Relaxed structures from a DFT study of Al at the coincidence interface of Cu(111) with N-terminated wurtzite AlN(000-1)

They can include metastable forms and reference structures, such as a clean host or a free molecule. Learned potentials proposed many of the starting structures, and made any amorphous part.

A periodic cell (Al37Cu87N36), relaxed in r2SCAN with the first 31 atoms held:
160
Lattice="8.849 2.1896 0 -6.3207 6.5687 0 0 0 24.7168" pbc="T T T"
N 1.268 1.197 20.802
N 4.221 1.946 20.802
N 7.165 2.668 20.793
N -0.849 3.388 20.788
N 2.096 4.128 20.802
N 5.052 4.867 20.788
N -2.939 5.585 20.788
N -0.002 6.317 20.793
N 2.95 7.044 20.793
Al 0.83 2.898 21.421
Al 3.788 3.657 21.421
Al -4.21 4.382 21.43
Al 6.73 4.368 21.43
Al -1.256 5.09 21.43
Al 1.677 5.837 21.444
Al -3.354 7.285 21.421
Al -0.411 8.023 21.444
Al 2.526 8.738 21.444
Cu -1.247 3.169 23.728
Cu 5.062 5.321 23.728
Cu -2.551 5.35 23.728
Cu -0.003 0.985 23.821
Cu 6.315 3.136 23.768
Cu 0.018 5.347 23.768
Cu 2.548 5.335 23.821
Cu -5.069 5.356 23.768
Cu -1.281 7.52 23.821
Cu 1.264 7.533 23.75
Cu 2.514 0.971 23.884
Cu 3.793 3.137 23.884
Cu 1.278 3.162 23.884
Cu -3.801 4.607 1.119
Cu -1.265 4.62 1.12
Cu 6.328 4.607 1.119
Cu -0.009 2.428 1.172
Cu 2.528 2.422 1.215
Cu 5.069 2.412 1.188
Cu 7.582 2.414 1.164
Cu 1.266 4.628 1.188
Cu 3.801 4.615 1.172
Cu -5.073 6.794 1.187
Cu -2.53 6.791 1.172
Cu 0.007 6.803 1.165
Cu 2.522 6.806 1.165
Cu -1.275 1.688 3.215
Cu 1.252 1.69 3.236
Cu 3.794 1.682 3.237
Cu 6.321 1.685 3.235
Cu -2.532 3.879 3.183
Cu -0.01 3.883 3.216
Cu 2.529 3.886 3.237
Cu 5.059 3.882 3.216
Cu -3.796 6.061 3.216
Cu -1.262 6.064 3.216
Cu 1.263 6.073 3.235
Cu 3.791 6.075 3.216
Cu 2.52 8.257 3.234
Cu -0.012 0.962 5.293
Cu 2.51 0.955 5.282
Cu 3.797 3.141 5.283
Cu 6.317 3.147 5.29
Cu -1.272 3.154 5.271
Cu 1.261 3.163 5.283
Cu -5.066 5.339 5.29
Cu -2.536 5.334 5.271
Cu -0.003 5.343 5.291
Cu 2.528 5.344 5.294
Cu 5.057 5.339 5.271
Cu -1.268 7.523 5.293
Cu 1.259 7.529 5.301
Cu 0.012 2.433 7.321
Cu 2.521 2.416 7.331
Cu -3.807 4.592 7.333
Cu -1.279 4.618 7.333
Cu 3.791 4.58 7.322
Cu 6.329 4.607 7.334
Cu -2.56 6.803 7.322
Cu 5.07 2.409 7.363
Cu 7.59 2.407 7.364
Cu 1.252 4.627 7.365
Cu -5.081 6.78 7.363
Cu -0.006 6.81 7.366
Cu 2.507 6.788 7.366
Cu -1.208 1.69 9.359
Cu 1.28 1.651 9.403
Cu 3.803 1.718 9.403
Cu -2.534 3.874 9.425
Cu -0.048 3.904 9.407
Cu 2.484 3.87 9.404
Cu 5.101 3.893 9.408
Cu -3.808 6.011 9.405
Cu 3.762 6.005 9.36
Cu -1.309 6.112 9.359
Cu 6.382 1.738 9.509
Cu 1.173 6.092 9.514
Cu 2.535 8.164 9.512
Cu 2.622 0.838 11.384
Cu -0.028 0.911 11.379
Cu 1.112 3.12 11.384
Cu 3.839 3.285 11.384
Cu -3.973 4.446 11.385
Cu 6.552 4.541 11.386
Cu -1.32 4.841 11.386
Cu 2.499 5.38 11.38
Cu -1.215 7.522 11.379
Al 1.262 7.527 11.94
N 1.696 5.937 13.179
N -0.332 7.949 13.178
N 2.425 8.7 13.179
N 0.839 2.917 13.302
N 3.801 3.634 13.301
N -4.206 4.378 13.306
N 6.726 4.369 13.306
N -1.26 5.082 13.307
N -3.38 7.278 13.302
Al 1.246 1.198 13.823
Al 4.226 1.921 13.823
Al 2.11 4.14 13.823
Al 7.115 2.711 13.909
Al -0.852 3.383 13.854
Al 5.051 4.865 13.853
Al -2.938 5.581 13.854
Al -0.019 6.247 13.91
Al 3.014 7.06 13.91
N 1.247 1.193 15.74
N 4.231 1.926 15.74
N 2.104 4.144 15.74
N 7.152 2.657 15.781
N -0.846 3.388 15.775
N 5.051 4.859 15.774
N -2.944 5.585 15.775
N 0.01 6.308 15.781
N 2.948 7.056 15.781
Al 0.843 2.909 16.351
Al 3.792 3.635 16.351
Al -4.204 4.371 16.38
Al 6.733 4.375 16.38
Al -1.267 5.086 16.38
Al 1.694 5.827 16.395
Al -3.374 7.287 16.351
Al -0.427 8.009 16.395
Al 2.523 8.755 16.395
N 0.847 2.906 18.266
N 3.788 3.636 18.266
N 6.737 4.366 18.279
N -1.26 5.096 18.279
N 1.689 5.829 18.285
N 4.634 6.563 18.279
N -3.372 7.293 18.266
N -0.423 8.014 18.285
N 2.525 8.751 18.285
Al 1.267 1.207 18.891
Al 4.211 1.938 18.891
Al 7.159 2.667 18.895
Al -0.843 3.39 18.881
Al 2.106 4.122 18.891
Al 5.051 4.857 18.881
Al -2.946 5.588 18.881
Al 0 6.311 18.895
Al 2.952 7.047 18.895

A periodic cell (Al37Cu87N36), relaxed in r2SCAN with the first 31 atoms held:
160
Lattice="8.849 2.1896 0 -6.3207 6.5687 0 0 0 24.7168" pbc="T T T"
N 1.268 1.197 20.802
N 4.221 1.946 20.802
N 7.165 2.668 20.793
N -0.849 3.388 20.788
N 2.096 4.128 20.802
N 5.052 4.867 20.788
N -2.939 5.585 20.788
N -0.002 6.317 20.793
N 2.95 7.044 20.793
Al 0.83 2.898 21.421
Al 3.788 3.657 21.421
Al -4.21 4.382 21.43
Al 6.73 4.368 21.43
Al -1.256 5.09 21.43
Al 1.677 5.837 21.444
Al -3.354 7.285 21.421
Al -0.411 8.023 21.444
Al 2.526 8.738 21.444
Cu -1.247 3.169 23.728
Cu 5.062 5.321 23.728
Cu -2.551 5.35 23.728
Cu -0.003 0.985 23.821
Cu 6.315 3.136 23.768
Cu 0.018 5.347 23.768
Cu 2.548 5.335 23.821
Cu -5.069 5.356 23.768
Cu -1.281 7.52 23.821
Cu 1.264 7.533 23.75
Cu 2.514 0.971 23.884
Cu 3.793 3.137 23.884
Cu 1.278 3.162 23.884
Cu -3.799 4.606 1.121
Cu -1.265 4.619 1.121
Cu 6.33 4.608 1.12
Cu -0.007 2.426 1.173
Cu 2.529 2.422 1.214
Cu 5.072 2.414 1.185
Cu 7.585 2.414 1.164
Cu 1.266 4.628 1.185
Cu 3.802 4.615 1.173
Cu -5.071 6.794 1.185
Cu -2.528 6.791 1.172
Cu 0.007 6.804 1.164
Cu 2.524 6.806 1.164
Cu -1.272 1.689 3.216
Cu 1.258 1.688 3.236
Cu 3.796 1.683 3.232
Cu 6.322 1.687 3.231
Cu -2.529 3.88 3.19
Cu -0.009 3.88 3.217
Cu 2.527 3.886 3.234
Cu 5.061 3.886 3.216
Cu -3.79 6.062 3.216
Cu -1.261 6.062 3.216
Cu 1.263 6.072 3.229
Cu 3.795 6.075 3.217
Cu 2.525 8.258 3.233
Cu -0.004 0.966 5.289
Cu 2.524 0.956 5.285
Cu 3.796 3.145 5.278
Cu -1.268 3.153 5.283
Cu 1.263 3.156 5.286
Cu 6.318 3.152 5.287
Cu -5.056 5.339 5.288
Cu -2.531 5.334 5.283
Cu -0.002 5.337 5.286
Cu 2.529 5.34 5.285
Cu 5.06 5.34 5.282
Cu -1.268 7.523 5.287
Cu 1.261 7.529 5.286
Cu 0.014 2.437 7.343
Cu 2.525 2.416 7.337
Cu 5.063 2.415 7.345
Cu 7.599 2.418 7.332
Cu 3.79 4.581 7.327
Cu -5.06 6.788 7.349
Cu -2.548 6.8 7.344
Cu -0.011 6.804 7.34
Cu 2.517 6.784 7.334
Cu -3.801 4.591 7.354
Cu -1.275 4.622 7.359
Cu 1.251 4.614 7.358
Cu 6.337 4.607 7.353
Cu 1.298 1.64 9.417
Cu -1.185 1.672 9.391
Cu 3.808 1.738 9.419
Cu 6.379 1.741 9.402
Cu -2.553 3.857 9.445
Cu 2.478 3.863 9.419
Cu 5.093 3.884 9.415
Cu -3.795 6.006 9.431
Cu 3.73 5.994 9.375
Cu 1.203 6.08 9.42
Cu -1.283 6.161 9.417
Cu 2.555 8.191 9.412
Cu -0.044 3.906 9.458
Cu 0.086 0.779 11.414
Cu 2.713 0.82 11.416
Cu 1.12 3.047 11.419
Cu 3.815 3.353 11.416
Cu -4.027 4.419 11.4
Cu 6.542 4.516 11.4
Al -1.417 4.853 11.415
Cu 2.329 5.351 11.418
Cu -1.122 7.74 11.408
Cu 1.289 7.528 11.5
N 8.814 2.195 13.232
N -1.263 5.07 13.231
N 1.709 5.844 13.235
N -0.429 7.98 13.243
N 0.844 2.92 13.332
N 3.795 3.631 13.328
N -4.202 4.379 13.31
N 6.726 4.376 13.306
N -3.379 7.282 13.336
Al 7.128 2.666 13.83
Al 0.017 6.292 13.833
Al 2.963 7.071 13.832
Al 1.253 1.206 13.873
Al 4.21 1.928 13.879
Al -0.842 3.362 13.885
Al 2.114 4.131 13.878
Al 5.044 4.861 13.867
Al -2.956 5.589 13.881
N 0.001 6.301 15.744
N 1.256 1.202 15.783
N 4.216 1.932 15.786
N 7.151 2.659 15.753
N -0.847 3.394 15.782
N 2.106 4.132 15.785
N 5.049 4.858 15.783
N -2.937 5.583 15.781
N 2.947 7.056 15.753
Al 0.843 2.909 16.377
Al 3.793 3.638 16.379
Al 6.732 4.362 16.368
Al -1.259 5.095 16.384
Al 1.69 5.835 16.369
Al 4.631 6.562 16.367
Al -3.374 7.287 16.376
Al -0.421 8.007 16.368
Al 2.516 8.749 16.371
N 0.842 2.908 18.286
N 3.789 3.639 18.288
N 6.738 4.365 18.277
N -1.259 5.097 18.283
N 1.686 5.832 18.277
N 4.633 6.565 18.276
N -3.371 7.289 18.286
N -0.421 8.012 18.276
N 2.523 8.749 18.279
Al 1.262 1.202 18.887
Al 4.216 1.936 18.886
Al 7.159 2.664 18.884
Al -0.847 3.39 18.879
Al 2.104 4.128 18.887
Al 5.054 4.861 18.876
Al -2.947 5.585 18.879
Al 0.003 6.314 18.888
Al 2.949 7.048 18.884

A periodic cell (Al37Cu87N36), relaxed in r2SCAN with the first 31 atoms held:
160
Lattice="8.849 2.1896 0 -6.3207 6.5687 0 0 0 24.7168" pbc="T T T"
N 1.268 1.197 20.802
N 4.221 1.946 20.802
N 7.165 2.668 20.793
N -0.849 3.388 20.788
N 2.096 4.128 20.802
N 5.052 4.867 20.788
N -2.939 5.585 20.788
N -0.002 6.317 20.793
N 2.95 7.044 20.793
Al 0.83 2.898 21.421
Al 3.788 3.657 21.421
Al -4.21 4.382 21.43
Al 6.73 4.368 21.43
Al -1.256 5.09 21.43
Al 1.677 5.837 21.444
Al -3.354 7.285 21.421
Al -0.411 8.023 21.444
Al 2.526 8.738 21.444
Cu -1.247 3.169 23.728
Cu 5.062 5.321 23.728
Cu -2.551 5.35 23.728
Cu -0.003 0.985 23.821
Cu 6.315 3.136 23.768
Cu 0.018 5.347 23.768
Cu 2.548 5.335 23.821
Cu -5.069 5.356 23.768
Cu -1.281 7.52 23.821
Cu 1.264 7.533 23.75
Cu 2.514 0.971 23.884
Cu 3.793 3.137 23.884
Cu 1.278 3.162 23.884
Cu -3.804 4.599 1.122
Cu -1.269 4.613 1.121
Cu 6.324 4.601 1.122
Cu -0.012 2.42 1.172
Cu 2.525 2.414 1.213
Cu 5.067 2.407 1.187
Cu 7.579 2.408 1.164
Cu 1.262 4.621 1.187
Cu 3.797 4.609 1.173
Cu -5.075 6.786 1.184
Cu -2.532 6.784 1.173
Cu 0.003 6.797 1.164
Cu 2.519 6.799 1.163
Cu -1.28 1.677 3.216
Cu 1.249 1.675 3.233
Cu 3.788 1.671 3.235
Cu 6.315 1.674 3.233
Cu -2.537 3.867 3.191
Cu -0.018 3.868 3.217
Cu 2.52 3.87 3.234
Cu 5.051 3.872 3.22
Cu -3.799 6.049 3.216
Cu -1.269 6.05 3.217
Cu 1.256 6.059 3.231
Cu 3.787 6.06 3.217
Cu 2.516 8.245 3.229
Cu -0.019 0.945 5.287
Cu 2.508 0.94 5.284
Cu -1.28 3.135 5.286
Cu 1.251 3.135 5.283
Cu 3.782 3.124 5.287
Cu 6.307 3.133 5.29
Cu -5.07 5.32 5.284
Cu -2.543 5.317 5.28
Cu -0.011 5.319 5.288
Cu 2.519 5.315 5.284
Cu 5.048 5.318 5.284
Cu -1.278 7.506 5.29
Cu 1.251 7.51 5.291
Cu 0 2.405 7.343
Cu 7.579 2.393 7.343
Cu -3.818 4.569 7.342
Cu -1.289 4.601 7.348
Cu 3.778 4.553 7.337
Cu 2.504 6.745 7.329
Cu -5.083 6.762 7.346
Cu -2.569 6.785 7.335
Cu -0.022 6.782 7.346
Cu 2.502 2.392 7.353
Cu 5.05 2.394 7.356
Cu 1.239 4.582 7.359
Cu 6.324 4.583 7.358
Cu -1.206 1.632 9.408
Cu 1.267 1.597 9.438
Cu 3.795 1.706 9.422
Cu 6.343 1.7 9.432
Cu 2.469 3.846 9.434
Cu -2.549 3.854 9.436
Cu -0.08 3.878 9.437
Cu 5.097 3.869 9.429
Cu -3.82 5.983 9.413
Cu 1.18 6.037 9.43
Cu 3.746 5.975 9.378
Cu -1.318 6.117 9.387
Cu 2.514 8.127 9.39
Cu 0.1 0.636 11.398
Cu 2.668 0.797 11.411
Cu -2.278 2.375 11.402
Al 1.057 3.044 11.438
Cu 3.808 3.315 11.423
Cu -3.986 4.437 11.396
Cu -1.346 4.847 11.401
Cu 2.396 5.363 11.42
Cu -1.192 7.641 11.427
Cu 1.191 7.448 11.517
N 1.718 5.854 13.23
N -0.417 7.982 13.228
N 2.942 0.729 13.328
N 8.825 2.21 13.252
N 0.857 2.945 13.272
N 3.795 3.632 13.334
N -4.204 4.383 13.301
N 6.735 4.376 13.305
N -1.256 5.088 13.307
Al 7.131 2.671 13.828
Al 0.014 6.29 13.84
Al 2.972 7.08 13.835
Al 1.26 1.212 13.879
Al 4.224 1.929 13.879
Al -0.857 3.394 13.873
Al 2.132 4.16 13.901
Al 5.053 4.868 13.857
Al -2.939 5.592 13.859
N 1.258 1.22 15.777
N 4.222 1.935 15.785
N 7.154 2.663 15.752
N -0.835 3.392 15.778
N 2.105 4.136 15.789
N 5.052 4.864 15.778
N -2.943 5.593 15.779
N 0.013 6.313 15.757
N 2.95 7.061 15.755
Al 8.839 2.188 16.367
Al 0.843 2.917 16.392
Al 3.8 3.642 16.378
Al -4.213 4.38 16.364
Al 6.738 4.367 16.363
Al -1.257 5.101 16.365
Al 1.693 5.845 16.378
Al -3.371 7.291 16.374
Al -0.415 8.012 16.373
N 0.845 2.911 18.293
N 3.791 3.642 18.287
N 6.74 4.368 18.274
N -1.258 5.1 18.276
N 1.69 5.835 18.282
N 4.634 6.567 18.276
N -3.371 7.293 18.285
N -0.419 8.017 18.281
N 2.526 8.754 18.276
Al 1.264 1.205 18.889
Al 4.218 1.939 18.887
Al 7.162 2.668 18.883
Al -0.847 3.395 18.878
Al 2.107 4.132 18.89
Al 5.056 4.864 18.875
Al -2.944 5.587 18.875
Al 0.002 6.316 18.885
Al 2.952 7.053 18.884

A periodic cell (Al37Cu88N36), relaxed in r2SCAN with the first 31 atoms held:
161
Lattice="8.849 2.1896 0 -6.3207 6.5687 0 0 0 24.7168" pbc="T T T"
N 1.268 1.197 20.802
N 4.221 1.946 20.802
N 7.165 2.668 20.793
N -0.849 3.388 20.788
N 2.096 4.128 20.802
N 5.052 4.867 20.788
N -2.939 5.585 20.788
N -0.002 6.317 20.793
N 2.95 7.044 20.793
Al 0.83 2.898 21.421
Al 3.788 3.657 21.421
Al -4.21 4.382 21.43
Al 6.73 4.368 21.43
Al -1.256 5.09 21.43
Al 1.677 5.837 21.444
Al -3.354 7.285 21.421
Al -0.411 8.023 21.444
Al 2.526 8.738 21.444
Cu -1.247 3.169 23.728
Cu 5.062 5.321 23.728
Cu -2.551 5.35 23.728
Cu -0.003 0.985 23.821
Cu 6.315 3.136 23.768
Cu 0.018 5.347 23.768
Cu 2.548 5.335 23.821
Cu -5.069 5.356 23.768
Cu -1.281 7.52 23.821
Cu 1.264 7.533 23.75
Cu 2.514 0.971 23.884
Cu 3.793 3.137 23.884
Cu 1.278 3.162 23.884
Cu -3.847 4.58 1.117
Cu -1.313 4.595 1.117
Cu 6.279 4.583 1.119
Cu -0.057 2.404 1.166
Cu 2.481 2.396 1.211
Cu 5.023 2.388 1.188
Cu 7.535 2.389 1.157
Cu 1.218 4.603 1.185
Cu 3.753 4.589 1.175
Cu -5.119 6.769 1.175
Cu -2.575 6.766 1.168
Cu -0.04 6.777 1.163
Cu 2.476 6.78 1.16
Cu -1.366 1.642 3.206
Cu 1.162 1.639 3.225
Cu 3.705 1.638 3.231
Cu 6.233 1.638 3.229
Cu -2.623 3.832 3.184
Cu -0.102 3.835 3.21
Cu 2.436 3.835 3.234
Cu 4.967 3.836 3.221
Cu -3.884 6.016 3.204
Cu -1.353 6.018 3.207
Cu 1.175 6.025 3.229
Cu 3.702 6.025 3.213
Cu 2.432 8.209 3.22
Cu -0.148 0.888 5.277
Cu 2.385 0.887 5.271
Cu -1.406 3.078 5.271
Cu 1.121 3.078 5.272
Cu 3.661 3.075 5.286
Cu 6.184 3.079 5.285
Cu -2.666 5.269 5.261
Cu -0.134 5.273 5.271
Cu 2.402 5.264 5.283
Cu 4.928 5.267 5.28
Cu -1.401 7.459 5.282
Cu 1.129 7.46 5.286
Cu 3.655 7.457 5.271
Cu -0.179 2.318 7.336
Cu 2.341 2.328 7.327
Cu -3.978 4.515 7.316
Cu -1.443 4.529 7.31
Cu 1.077 4.51 7.323
Cu 3.63 4.494 7.346
Cu -5.252 6.699 7.322
Cu -2.723 6.72 7.322
Cu -0.188 6.718 7.335
Cu 2.34 6.683 7.328
Cu 4.886 2.336 7.361
Cu 7.404 2.321 7.354
Cu 6.16 4.506 7.359
Cu 1.069 1.536 9.406
Cu 3.574 1.627 9.398
Cu 6.107 1.6 9.447
Cu -0.257 3.738 9.382
Cu -2.759 3.809 9.353
Cu 2.284 3.779 9.395
Cu -4.029 5.939 9.38
Cu 0.975 5.923 9.394
Cu 3.567 5.923 9.376
Cu -1.53 5.984 9.365
Cu 2.322 8.063 9.39
Cu -1.431 1.514 9.468
Cu 4.907 3.811 9.492
Cu -1.718 2.994 11.344
Cu -4.088 4.444 11.348
Cu -0.086 0.578 11.426
Cu 2.424 0.738 11.396
Cu 0.945 2.968 11.399
Cu 3.549 3.181 11.404
Cu -0.522 5.136 11.399
Cu 2.231 5.309 11.385
Cu 0.983 7.348 11.421
Cu -1.505 7.407 11.396
Al 6.022 3.031 11.754
N 5.967 1.564 13.205
N 6.734 4.307 13.178
N 1.753 5.881 13.243
N 0.053 0.038 13.321
N 3.848 3.641 13.301
N -4.144 4.391 13.272
N -1.179 5.12 13.275
N -3.3 7.306 13.281
N 0.89 2.925 13.352
Al -0.803 3.401 13.839
Al -2.879 5.598 13.817
Al 0.065 6.35 13.843
Al 3.03 7.086 13.823
Al 1.336 1.231 13.887
Al 4.237 1.955 13.91
Al 2.146 4.159 13.86
Al 5.071 4.895 13.856
Al 7.279 2.686 13.985
N -0.826 3.396 15.75
N -2.904 5.603 15.749
N 0.043 6.353 15.746
N 1.312 1.221 15.793
N 4.258 1.949 15.79
N 7.199 2.687 15.826
N 2.142 4.153 15.771
N 5.094 4.868 15.76
N 2.991 7.069 15.754
Al -1.225 5.115 16.349
Al -2.084 2.207 16.405
Al 0.874 2.927 16.365
Al 3.822 3.66 16.381
Al -4.174 4.391 16.358
Al 1.728 5.857 16.369
Al -6.266 6.57 16.397
Al -3.33 7.292 16.387
Al -0.39 8.029 16.411
N -2.093 2.191 18.29
N 0.86 2.919 18.275
N 3.81 3.65 18.283
N -4.192 4.382 18.266
N -1.237 5.107 18.259
N 1.706 5.843 18.273
N -6.299 6.568 18.289
N -3.346 7.296 18.287
N -0.402 8.025 18.294
Al 1.285 1.215 18.893
Al 4.232 1.948 18.899
Al 7.183 2.675 18.896
Al -0.825 3.406 18.886
Al 2.119 4.138 18.889
Al 5.069 4.872 18.889
Al -2.923 5.59 18.881
Al 0.02 6.319 18.892
Al 2.971 7.053 18.89

A periodic cell (Al37Cu87N36), relaxed in r2SCAN with the first 31 atoms held:
160
Lattice="8.849 2.1896 0 -6.3207 6.5687 0 0 0 24.7168" pbc="T T T"
N 1.268 1.197 20.802
N 4.221 1.946 20.802
N 7.165 2.668 20.793
N -0.849 3.388 20.788
N 2.096 4.128 20.802
N 5.052 4.867 20.788
N -2.939 5.585 20.788
N -0.002 6.317 20.793
N 2.95 7.044 20.793
Al 0.83 2.898 21.421
Al 3.788 3.657 21.421
Al -4.21 4.382 21.43
Al 6.73 4.368 21.43
Al -1.256 5.09 21.43
Al 1.677 5.837 21.444
Al -3.354 7.285 21.421
Al -0.411 8.023 21.444
Al 2.526 8.738 21.444
Cu -1.247 3.169 23.728
Cu 5.062 5.321 23.728
Cu -2.551 5.35 23.728
Cu -0.003 0.985 23.821
Cu 6.315 3.136 23.768
Cu 0.018 5.347 23.768
Cu 2.548 5.335 23.821
Cu -5.069 5.356 23.768
Cu -1.281 7.52 23.821
Cu 1.264 7.533 23.75
Cu 2.514 0.971 23.884
Cu 3.793 3.137 23.884
Cu 1.278 3.162 23.884
Cu -3.793 4.61 1.121
Cu -1.259 4.624 1.122
Cu 6.335 4.613 1.121
Cu -0.002 2.431 1.174
Cu 2.535 2.426 1.214
Cu 5.077 2.417 1.185
Cu 7.59 2.418 1.163
Cu 1.272 4.631 1.187
Cu 3.807 4.62 1.173
Cu -5.065 6.798 1.186
Cu -2.523 6.795 1.172
Cu 0.013 6.807 1.163
Cu 2.529 6.81 1.164
Cu -1.262 1.696 3.215
Cu 1.268 1.697 3.235
Cu 3.808 1.692 3.234
Cu 6.333 1.694 3.23
Cu -2.518 3.888 3.191
Cu 0.002 3.888 3.219
Cu 2.539 3.893 3.238
Cu 5.071 3.892 3.215
Cu -3.779 6.069 3.216
Cu -1.25 6.071 3.217
Cu 1.275 6.079 3.232
Cu 3.804 6.082 3.217
Cu 2.534 8.265 3.23
Cu 0.011 0.975 5.284
Cu 2.539 0.969 5.283
Cu -1.254 3.163 5.282
Cu 1.281 3.169 5.288
Cu 3.815 3.156 5.284
Cu 6.333 3.161 5.286
Cu -2.516 5.347 5.284
Cu -5.043 5.352 5.285
Cu 0.014 5.35 5.288
Cu 2.546 5.353 5.292
Cu 5.074 5.35 5.28
Cu -1.25 7.536 5.288
Cu 1.277 7.541 5.289
Cu 0.039 2.445 7.332
Cu 2.554 2.432 7.341
Cu 7.616 2.433 7.337
Cu -3.788 4.607 7.345
Cu -1.255 4.631 7.346
Cu 3.811 4.597 7.336
Cu 6.35 4.619 7.347
Cu -5.037 6.807 7.345
Cu -2.525 6.822 7.34
Cu 0.013 6.824 7.346
Cu 2.535 6.804 7.345
Cu 5.09 2.428 7.363
Cu 1.272 4.633 7.361
Cu -1.175 1.707 9.375
Cu 1.323 1.672 9.416
Cu 3.849 1.742 9.436
Cu -2.52 3.887 9.432
Cu -0.026 3.915 9.428
Cu 2.5 3.885 9.415
Cu 5.12 3.91 9.432
Cu -3.77 6.024 9.421
Cu 3.758 6.022 9.384
Cu -1.262 6.131 9.381
Cu 2.592 8.236 9.406
Cu 6.419 1.747 9.458
Cu 1.228 6.095 9.452
Cu 2.706 0.842 11.415
Cu 0.043 0.886 11.408
Cu 1.115 3.101 11.411
Cu 3.824 3.303 11.412
Cu -3.981 4.431 11.399
Cu 6.563 4.554 11.391
Cu -1.364 4.876 11.401
Cu 2.398 5.327 11.434
Cu 1.484 7.526 11.5
Al -1.082 7.602 11.463
N 8.795 2.176 13.208
N 1.714 5.848 13.237
N -0.477 7.954 13.201
N 0.841 2.908 13.319
N 3.792 3.622 13.327
N -4.206 4.375 13.307
N 6.718 4.359 13.295
N -1.262 5.088 13.305
N -3.384 7.28 13.333
Al 7.113 2.655 13.816
Al -0.854 3.374 13.849
Al 2.971 7.064 13.843
Al 1.238 1.195 13.861
Al 4.172 1.933 13.923
Al 2.106 4.125 13.874
Al 5.042 4.859 13.858
Al -2.945 5.578 13.871
Al 0.02 6.263 13.859
N 7.139 2.646 15.736
N 1.247 1.195 15.772
N 4.21 1.927 15.803
N -0.851 3.384 15.771
N 2.101 4.128 15.781
N 5.044 4.854 15.779
N -2.948 5.584 15.785
N 0.005 6.309 15.76
N 2.944 7.053 15.758
Al 0.834 2.904 16.369
Al 3.787 3.641 16.384
Al 6.73 4.357 16.356
Al -1.264 5.088 16.368
Al 1.69 5.831 16.376
Al 4.631 6.559 16.368
Al -3.387 7.277 16.383
Al -0.425 8.003 16.385
Al 2.507 8.745 16.368
N 0.84 2.904 18.282
N 3.786 3.638 18.29
N 6.735 4.36 18.27
N -1.261 5.095 18.277
N 1.685 5.829 18.281
N 4.63 6.561 18.277
N -3.377 7.287 18.29
N -0.424 8.012 18.285
N 2.518 8.747 18.276
Al 1.257 1.201 18.889
Al 4.212 1.935 18.89
Al 7.157 2.664 18.887
Al -0.85 3.388 18.875
Al 2.1 4.125 18.889
Al 5.053 4.859 18.877
Al -2.947 5.582 18.877
Al -0.001 6.31 18.888
Al 2.947 7.047 18.885
